Relaxed surfaces of Mg2LiTe2I (Cmc21)

Miller indices refer to the conventional cell with roughly a = 4.5 Å, b = 23.6 Å, c = 7.4 Å. A slab's termination, or an adsorbate's site, needn't be the most stable one. Unless it was free, the lattice is the bulk crystal's, which may come from another functional.

A (010) slab (2 I, 2 Li, 4 Mg and 4 Te atoms), relaxed in r2SCAN+rVV10 with the first 4 atoms held:
12
Lattice="4.5453 0 0 0 7.4123 0 0 0 23.6044" pbc="T T F"
Te 2.273 4.617 11.05
Mg 2.273 7.35 11.249
Te 0 0.981 12.436
Mg 0 3.794 12.403
I 0 4.338 7.04
Li 0 6.817 7.873
Li 2.273 3.722 8.436
I 2.273 0.812 8.522
Te 0 4.669 15.065
Mg 0 0.113 15.15
Mg 2.273 3.301 15.759
Te 2.273 0.772 16.573

A (190) slab (10 I, 10 Li, 20 Mg and 20 Te atoms), relaxed in r2SCAN+rVV10:
60
Lattice="7.4123 0 0 0 23.6097 0 0 0 23.6136" pbc="T T F"
Te 0.945 5.436 7.037
Te 4.659 2.489 7.065
Te 4.667 10.369 7.058
Te 0.871 13.346 7.096
I 4.527 18.157 7.136
I 0.889 21.031 7.266
Mg 3.356 12.63 7.694
Li 7.063 18.673 7.731
Li 3.545 20.59 7.703
Mg 7.197 3.102 7.778
Mg 3.484 4.827 7.75
Mg 7.23 10.967 7.771
Mg 3.739 9.13 9.316
Mg 3.889 1.299 9.441
Mg 0.194 6.592 9.433
Li 0.084 14.392 9.441
Te 1.054 1.349 9.5
Te 4.757 6.545 9.519
I 4.635 14.371 9.512
Li 3.783 17.102 9.533
Te 4.7 22.254 9.477
Te 0.99 9.265 9.584
I 0.937 17.077 9.579
Mg 0.035 22.367 9.6
Mg 3.725 5.2 11.718
I 4.636 10.463 11.742
Te 4.757 2.62 11.787
Mg 0.175 2.653 11.823
Te 0.978 5.322 11.804
Li 0.038 10.51 11.779
Li 3.744 13.133 11.834
Te 4.684 18.321 11.809
Te 1.051 21.023 11.827
Mg 3.881 20.991 11.791
I 0.93 13.18 11.872
Mg 0.019 18.443 11.895
Mg 3.741 1.276 14.014
I 4.643 6.567 14.035
Te 4.696 14.378 14.029
Te 0.994 1.389 14.137
Li 0.077 6.541 14.081
I 0.929 9.272 14.102
Te 1.051 17.099 14.094
Te 4.761 22.294 14.114
Li 3.79 9.251 14.172
Mg 3.9 17.051 14.18
Mg 0.182 22.344 14.172
Mg 0.033 14.513 14.297
Mg 3.524 12.676 15.843
Mg 3.491 20.541 15.836
Li 7.252 3.053 15.911
Li 3.357 4.97 15.883
Mg 7.062 11.013 15.919
Mg 7.19 18.816 15.863
I 4.595 2.612 16.348
I 0.821 5.487 16.478
Te 4.577 10.297 16.517
Te 0.952 21.155 16.549
Te 0.961 13.274 16.556
Te 4.651 18.207 16.577

A (150) slab (8 I, 8 Li, 16 Mg and 16 Te atoms), relaxed in r2SCAN+rVV10 with the first 20 atoms held:
48
Lattice="7.4123 0 0 0 16.3762 0 0 0 27.0613" pbc="T T F"
I 4.567 6.902 11.125
Li 7.369 6.917 11.139
Mg 3.794 13.831 11.49
Te 0.981 13.855 11.512
Te 4.617 11.28 12.187
Mg 7.35 11.424 12.326
Mg 3.644 1.799 12.519
Te 0.91 1.942 12.658
Te 4.687 15.744 13.332
Mg 0.088 15.767 13.355
I 0.861 6.32 13.72
Li 3.663 6.306 13.706
I 4.567 3.748 14.398
Li 7.369 3.763 14.412
Te 0.981 10.701 14.785
Mg 3.794 10.677 14.763
Te 4.617 8.126 15.46
Mg 7.35 8.27 15.599
Mg 3.644 15.021 15.792
Te 0.91 15.165 15.931
I 0.753 12.664 7.184
Li 3.39 12.336 7.712
I 4.413 9.854 7.769
Te 0.802 0.745 8.04
Li 6.927 10.543 8.286
Mg 3.335 0.442 8.827
Te 4.626 14.427 8.908
Mg 7.404 14.702 9.021
Te 0.712 5.182 9.207
Mg 3.224 4.825 9.843
Te 4.684 2.526 10.046
Mg 0.164 2.607 10.008
Li 3.678 9.493 10.354
I 0.849 9.477 10.46
Te 4.678 12.572 16.616
Mg 0.098 12.624 16.666
I 0.867 3.207 17.004
Li 3.766 3.184 17.068
Li 7.109 0.701 17.341
I 4.463 0.57 17.692
Mg 3.879 7.451 18.116
Te 0.984 7.598 18.084
Mg 6.94 5.3 18.285
Mg 3.389 11.37 18.747
Te 4.45 4.919 18.988
Mg 7.059 9.744 19.267
Te 0.855 12.16 19.283
Te 4.528 9.321 20.077

A (130) slab (6 I, 6 Li, 12 Mg and 12 Te atoms), relaxed in r2SCAN+rVV10:
36
Lattice="7.4123 0 0 0 13.6214 0 0 0 23.6244" pbc="T T F"
Te 0.91 4.532 6.905
Te 0.829 9.106 6.936
I 0.79 0.007 7.195
Li 3.398 0.012 7.736
Mg 3.279 8.95 7.845
Mg 3.397 4.496 7.888
Mg 0.232 6.817 8.327
Li 0.097 11.231 8.393
Mg 0.071 2.438 8.451
Te 4.706 2.203 8.562
Te 4.773 6.792 8.596
I 4.622 11.29 8.607
Te 1.02 6.871 11.048
Te 1.077 2.297 11.073
I 0.957 11.377 11.117
Mg 3.896 2.224 11.227
Mg 3.76 6.704 11.201
Li 3.759 11.414 11.294
Li 0.053 9.032 12.331
Mg 0.054 0.121 12.423
Mg 0.19 4.601 12.397
I 4.663 9.069 12.507
Te 4.783 4.528 12.551
Te 4.726 13.576 12.577
Te 1.067 0.033 15.028
I 0.916 9.156 15.017
Te 1 4.622 15.062
Mg 3.777 4.387 15.173
Li 3.804 9.216 15.232
Mg 3.938 0.009 15.297
Mg 7.103 2.329 15.737
Mg 6.985 11.496 15.779
Li 7.104 6.813 15.889
I 4.496 6.818 16.429
Te 4.616 2.293 16.719
Te 4.535 11.341 16.689
